Relaxed structures from a DFT study of a vacancy of Ga next to a vacancy of P in GaP (F-43m)

They can include metastable forms, forms that only their symmetry keeps from distorting, and reference structures, such as a clean host or a free molecule. Many lattices were held, and may come from another functional. Learned potentials proposed many of the starting structures, and made any amorphous part.

A supercell with the defect (107 Ga and 107 P atoms, charge -3, net moment 1 μB), relaxed in HSE06:
214
Lattice="0 0 16.3558 0 16.3559 0 -16.3559 0 0" pbc="T T T"
Ga -0.012 0 0.003
Ga -8.177 2.742 0.006
Ga -10.917 5.47 0.003
Ga -13.705 8.19 0.015
Ga -8.146 8.18 0
Ga -10.914 10.891 0.007
Ga -13.675 13.593 0.017
Ga -10.915 16.343 0.003
Ga -5.37 5.526 0.067
Ga -0.381 10.827 0.358
P -3.941 6.94 1.226
P -6.775 9.536 1.349
P -4.062 12.234 1.324
P -14.996 1.366 1.362
P -9.541 1.355 1.36
P -4.091 1.368 1.359
P -12.269 4.09 1.364
P -6.802 4.103 1.351
P -1.371 4.108 1.355
P -15.033 6.802 1.361
P -9.536 6.821 1.361
P -12.287 9.537 1.367
P -15.049 12.235 1.383
P -9.539 12.258 1.362
P -12.285 14.975 1.364
P -6.805 14.979 1.357
P -1.367 14.985 1.36
Ga -2.374 10.833 2.347
Ga -5.345 8.116 2.637
Ga -0.089 8.254 2.631
Ga -13.626 0.01 2.724
Ga -2.724 0 2.714
Ga -10.895 2.734 2.722
Ga -5.452 2.74 2.723
Ga -0.02 2.746 2.706
Ga -13.656 5.464 2.711
Ga -8.152 5.466 2.721
Ga -2.802 5.511 2.65
Ga -10.908 8.18 2.72
Ga -13.653 10.902 2.736
Ga -8.149 10.878 2.697
Ga -16.334 13.647 2.748
Ga -10.905 13.619 2.722
Ga -5.414 13.591 2.692
Ga -8.168 16.345 2.718
P -3.922 9.569 3.893
P -1.364 6.806 4.044
P -1.344 12.236 4.034
P -12.257 1.368 4.09
P -6.812 1.358 4.085
P -1.364 1.367 4.086
P -14.995 4.085 4.087
P -9.53 4.098 4.085
P -4.081 4.093 4.081
P -12.272 6.812 4.085
P -6.785 6.841 4.069
P -15.002 9.52 4.08
P -9.534 9.54 4.081
P -12.269 12.263 4.091
P -6.792 12.251 4.066
P -14.979 15.017 4.104
P -9.534 14.982 4.086
P -4.083 14.98 4.074
Ga -5.338 10.868 5.328
Ga -8.171 2.729 5.447
Ga -2.732 2.734 5.444
Ga -10.9 5.459 5.447
Ga -5.446 5.461 5.431
Ga -0.016 5.466 5.424
Ga -13.637 8.18 5.446
Ga -8.155 8.176 5.435
Ga -2.711 8.191 5.376
Ga -16.347 10.902 5.428
Ga -10.9 10.896 5.446
Ga -8.158 13.609 5.437
Ga -2.709 13.593 5.408
Ga -5.443 16.346 5.44
Ga -10.896 16.35 5.449
Ga -0.003 0.011 5.456
Ga -13.632 2.731 5.45
Ga -13.628 13.629 5.455
P -14.992 1.368 6.825
P -9.537 1.363 6.814
P -4.087 1.358 6.811
P -12.265 4.094 6.817
P -6.809 4.096 6.81
P -1.362 4.091 6.812
P -14.998 6.812 6.81
P -9.532 6.823 6.812
P -4.075 6.835 6.783
P -12.263 9.537 6.819
P -1.359 9.537 6.795
P -6.761 9.553 6.758
P -4.074 12.249 6.786
P -14.991 12.263 6.813
P -9.534 12.26 6.81
P -12.261 14.991 6.821
P -6.81 14.985 6.808
P -1.362 14.976 6.797
Ga -10.903 2.728 8.179
Ga -5.445 2.733 8.175
Ga -0.005 2.734 8.186
Ga -13.635 5.459 8.182
Ga -8.17 5.458 8.178
Ga -2.723 5.471 8.164
Ga -10.897 8.18 8.184
Ga -5.438 8.183 8.161
Ga -0.007 8.18 8.174
Ga -13.636 10.896 8.181
Ga -8.15 10.892 8.153
Ga -2.719 10.891 8.168
Ga -10.901 13.619 8.182
Ga -5.442 13.61 8.159
Ga -0.004 13.619 8.177
Ga -2.724 16.344 8.167
Ga -13.633 16.35 8.186
Ga -8.173 16.352 8.174
P -12.268 1.363 9.545
P -6.814 1.366 9.537
P -1.366 1.355 9.541
P -9.54 4.093 9.542
P -4.088 4.103 9.535
P -12.269 6.823 9.55
P -6.807 6.823 9.538
P -1.366 6.822 9.546
P -15.001 9.541 9.548
P -9.536 9.545 9.546
P -4.085 9.539 9.542
P -12.273 12.26 9.549
P -6.811 12.26 9.534
P -1.364 12.258 9.543
P -14.997 14.981 9.548
P -9.542 14.991 9.54
P -4.088 14.983 9.531
P -14.997 4.098 9.552
Ga -13.635 2.729 10.912
Ga -8.173 2.733 10.909
Ga -2.721 2.742 10.905
Ga -10.904 5.458 10.912
Ga -5.432 5.477 10.924
Ga -0.005 5.466 10.93
Ga -13.646 8.176 10.927
Ga -8.165 8.187 10.917
Ga -2.726 8.18 10.936
Ga -10.929 10.892 10.932
Ga -5.451 10.899 10.916
Ga -0.029 10.878 10.934
Ga -13.645 13.608 10.925
Ga -8.18 13.619 10.902
Ga -2.734 13.617 10.91
Ga -0.009 16.344 10.914
Ga -10.908 16.351 10.91
Ga -5.45 16.353 10.899
P -14.998 1.357 12.27
P -9.545 1.365 12.268
P -4.095 1.373 12.257
P -12.271 4.095 12.273
P -6.815 4.1 12.267
P -1.375 4.102 12.279
P -15.012 6.841 12.296
P -9.544 6.823 12.275
P -4.082 6.82 12.298
P -6.798 9.529 12.284
P -1.377 9.536 12.307
P -12.324 9.553 12.321
P -15.016 12.25 12.291
P -9.549 12.26 12.272
P -4.087 12.261 12.271
P -12.275 14.985 12.272
P -6.822 14.993 12.26
P -1.369 14.979 12.278
Ga -2.731 0.01 13.623
Ga -10.907 2.732 13.637
Ga -5.44 2.749 13.642
Ga -0.003 2.739 13.63
Ga -13.65 5.46 13.636
Ga -8.158 5.477 13.649
Ga -10.921 8.183 13.643
Ga -8.166 10.899 13.631
Ga -10.924 13.61 13.64
Ga -5.458 13.62 13.624
Ga -13.642 16.346 13.639
Ga -8.183 16.353 13.632
Ga -2.658 5.525 13.711
Ga -0.087 8.117 13.736
Ga -5.368 8.249 13.714
Ga -2.814 10.841 13.701
Ga -13.755 10.868 13.744
Ga -0.035 13.589 13.67
P -12.271 1.358 14.995
P -6.825 1.373 14.988
P -1.367 1.368 14.99
P -15 4.092 15
P -9.547 4.103 14.994
P -4.088 4.111 14.993
P -12.298 6.835 15.006
P -6.784 6.82 14.999
P -9.54 9.539 14.997
P -12.296 12.249 15.008
P -1.402 12.231 15.023
P -6.812 12.261 14.994
P -15.008 14.98 14.999
P -9.551 14.983 14.994
P -4.107 15.014 14.975
P -1.496 6.938 15.139
P -3.95 9.417 15.133
P -15.189 9.568 15.161
Ga -0.074 5.509 16.279
Ga -5.381 10.841 16.267
Ga -8.172 13.617 16.348
Ga -2.754 13.633 16.328
Ga -5.459 0.01 16.352
Ga -13.638 2.733 16.35
Ga -2.73 2.751 16.352
